Relaxed structures from a DFT study of Co at the coincidence interface of Mo(110) with O-terminated α-quartz SiO2(0001)

They can include metastable forms and reference structures, such as a clean host or a free molecule. Learned potentials proposed many of the starting structures, and made any amorphous part.

A slab (CoMo101O72Si30, net moment 5.7 μB), relaxed in r2SCAN with the first 35 atoms held:
204
Lattice="-5.4572 7.7176 0 -11.8239 -5.1451 0 0 0 35.64" pbc="T T F"
Si -12.531 -2.792 15.338
Si -7.523 -2.19 15.453
Si -14.877 1.474 15.468
Si -10.098 1.715 15.466
Si -5.642 1.717 15.479
Si -8.305 5.784 15.452
O -11.284 -2.181 16.149
O -13.486 1.748 16.289
O -7.02 1.66 16.337
O -9.639 5.588 16.342
O -8.462 -3.113 16.423
O -1.855 1.932 16.425
O -6.837 -1.115 16.478
O -10.925 0.724 16.47
O -9.459 2.805 16.505
O -16.039 1.476 16.639
O -4.506 1.902 16.625
O -7.241 6.363 16.605
Mo -7.851 2.904 17.947
Mo -13.236 3.101 17.922
Mo -7.103 0.399 17.982
Mo -1.542 0.508 18.017
Mo -12.432 0.595 17.952
Mo -11.426 -2.147 18.101
Mo -5.852 -2.061 18.081
Mo -5.995 5.548 18.121
Mo -8.857 -2.112 18.238
Mo -9.684 0.322 18.194
Mo -16.141 3.01 18.227
Mo -5.123 3.145 18.238
Mo -2.332 3.076 18.17
Mo -10.656 3.222 18.189
Mo -8.697 5.745 18.187
Mo -15.092 0.411 18.263
Mo -4.177 0.569 18.258
O -3.894 0.276 6.486
O -6.862 4.253 6.54
O -13.83 -0.56 6.604
O -9.394 -0.786 6.691
O -11.236 -4.011 6.809
O -12.028 2.91 6.93
O -3.336 3.755 7.006
O -8.006 1.271 7.316
O -9.922 -3.295 7.404
O -9.962 5.652 7.545
O -5.916 -2.211 7.768
Si -3.979 -0.506 7.88
Si -8.973 0.085 7.992
O -8.261 2.528 7.992
Si -6.903 3.512 7.962
Si -13.981 -1.164 8.091
Si -11.83 3.927 8.135
Si -10.667 -4.456 8.256
O -5.566 2.686 8.343
O -15.462 1.84 8.544
O -13.079 -2.36 8.648
O -2.566 -0.828 8.636
O -10.208 0.736 8.815
O -4.873 0.246 9.014
O -13.189 4.331 8.971
O -8.114 -0.751 9.074
O -10.799 3.298 9.225
O -7.2 4.449 9.259
O -14.229 -0.263 9.401
O -11.468 -4.1 9.619
Si -5.304 1.687 9.575
Si -7.908 5.779 9.805
Si -7.825 -2.081 9.922
Si -15.122 0.989 9.873
Si -10.449 1.887 9.912
Si -12.433 -2.867 10.032
O -9.349 5.402 10.413
O -6.633 1.543 10.461
O -4.182 2.33 10.555
O -4.626 5.589 10.606
O -6.48 -1.941 10.793
O -11.569 -1.732 10.802
O -11.692 1.449 10.852
O -14.289 1.872 10.938
O -9.179 2.036 10.9
O -9.02 -2.3 10.977
O -7.065 6.391 11.046
O -1.714 1.796 11.103
Si -5.053 -2.101 11.479
Si -7.752 1.776 11.565
Si -3.1 2.326 11.735
Si -5.651 6.1 11.738
Si -10.321 -1.903 11.811
Si -12.938 1.744 11.806
O -4.794 -0.746 12.316
O -16.896 2.28 12.417
O -2.979 3.816 12.37
O -7.73 0.444 12.496
O -7.445 3.037 12.534
O -10.475 4.384 12.546
O -12.766 3.136 12.632
O -10.129 -0.535 12.664
O -10.545 -3.061 12.903
O -13.066 0.55 12.895
O -5.824 5.043 12.948
O -3.477 1.385 12.99
Si -13.955 -0.616 13.541
Si -8.801 -0.183 13.513
Si -4.159 0.044 13.538
Si -11.522 3.649 13.52
Si -10.945 -4.452 13.56
Si -6.675 3.886 13.647
O -8.308 -1.534 14.229
O -13.038 -1.718 14.264
O -3.034 -0.809 14.324
O -10.916 2.356 14.26
O -15.162 2.644 14.404
O -5.639 2.991 14.503
O -12.146 -4.182 14.612
O -5.335 0.404 14.607
O -14.887 0.048 14.708
O -8.98 0.845 14.733
O -7.734 4.464 14.744
O -11.862 4.627 14.752
Mo -11.514 1.795 20.227
Mo -8.725 1.765 20.245
Mo -12.398 -3.367 20.338
Mo -9.654 -3.391 20.312
Mo -13.25 -0.811 20.317
Mo -10.594 -0.781 20.33
Mo -7.818 -0.83 20.334
Mo -5.132 -0.786 20.292
Mo -14.176 1.76 20.282
Mo -6.051 1.794 20.289
Mo -3.266 1.769 20.311
Mo -9.643 4.334 20.303
Mo -12.405 4.379 20.337
Mo -6.948 4.356 20.298
Mo -4.183 4.352 20.348
Mo -5.144 6.932 20.294
Mo -2.357 -0.798 20.371
Mo -8.755 -2.072 22.545
Mo -6.011 -2.097 22.539
Mo -15.112 0.492 22.541
Mo -12.378 0.496 22.545
Mo -9.671 0.497 22.519
Mo -6.934 0.485 22.54
Mo -5.113 3.049 22.55
Mo -13.284 3.057 22.536
Mo -10.552 3.055 22.526
Mo -7.843 3.054 22.537
Mo -8.756 5.637 22.545
Mo -11.469 -2.1 22.562
Mo -4.211 0.49 22.555
Mo -1.474 0.485 22.55
Mo -16.015 3.051 22.553
Mo -2.377 3.069 22.561
Mo -6.014 5.616 22.562
Mo -12.382 -3.37 24.772
Mo -9.648 -3.378 24.778
Mo -13.296 -0.8 24.768
Mo -10.558 -0.793 24.773
Mo -7.838 -0.796 24.764
Mo -5.108 -0.799 24.778
Mo -2.383 -0.803 24.778
Mo -14.205 1.772 24.781
Mo -11.475 1.77 24.768
Mo -8.747 1.776 24.768
Mo -6.022 1.778 24.772
Mo -3.292 1.771 24.779
Mo -12.385 4.343 24.762
Mo -9.658 4.342 24.773
Mo -4.194 4.342 24.79
Mo -6.93 4.35 24.769
Mo -5.105 6.92 24.776
Mo -11.475 -2.077 26.999
Mo -8.744 -2.095 27.016
Mo -6.018 -2.082 27.014
Mo -15.112 0.486 27.012
Mo -12.389 0.489 27.014
Mo -9.663 0.482 27.023
Mo -6.931 0.485 27.019
Mo -4.202 0.495 27.018
Mo -1.471 0.479 27.004
Mo -2.359 3.047 27.032
Mo -16.041 3.072 27.029
Mo -13.291 3.057 27.017
Mo -10.568 3.065 27.017
Mo -7.837 3.054 27.02
Mo -5.111 3.063 27.015
Mo -8.74 5.636 27.027
Mo -6.013 5.631 27.018
Co -12.384 -3.371 29.055
Mo -9.639 -3.378 29.122
Mo -13.315 -0.785 29.126
Mo -10.593 -0.827 29.116
Mo -7.837 -0.801 29.132
Mo -5.112 -0.799 29.134
Mo -2.355 -0.767 29.116
Mo -14.203 1.783 29.139
Mo -11.482 1.778 29.137
Mo -8.754 1.76 29.138
Mo -6.024 1.77 29.146
Mo -3.306 1.787 29.127
Mo -12.378 4.348 29.147
Mo -6.919 4.339 29.141
Mo -4.197 4.339 29.14
Mo -9.65 4.361 29.135
Mo -5.086 6.906 29.126
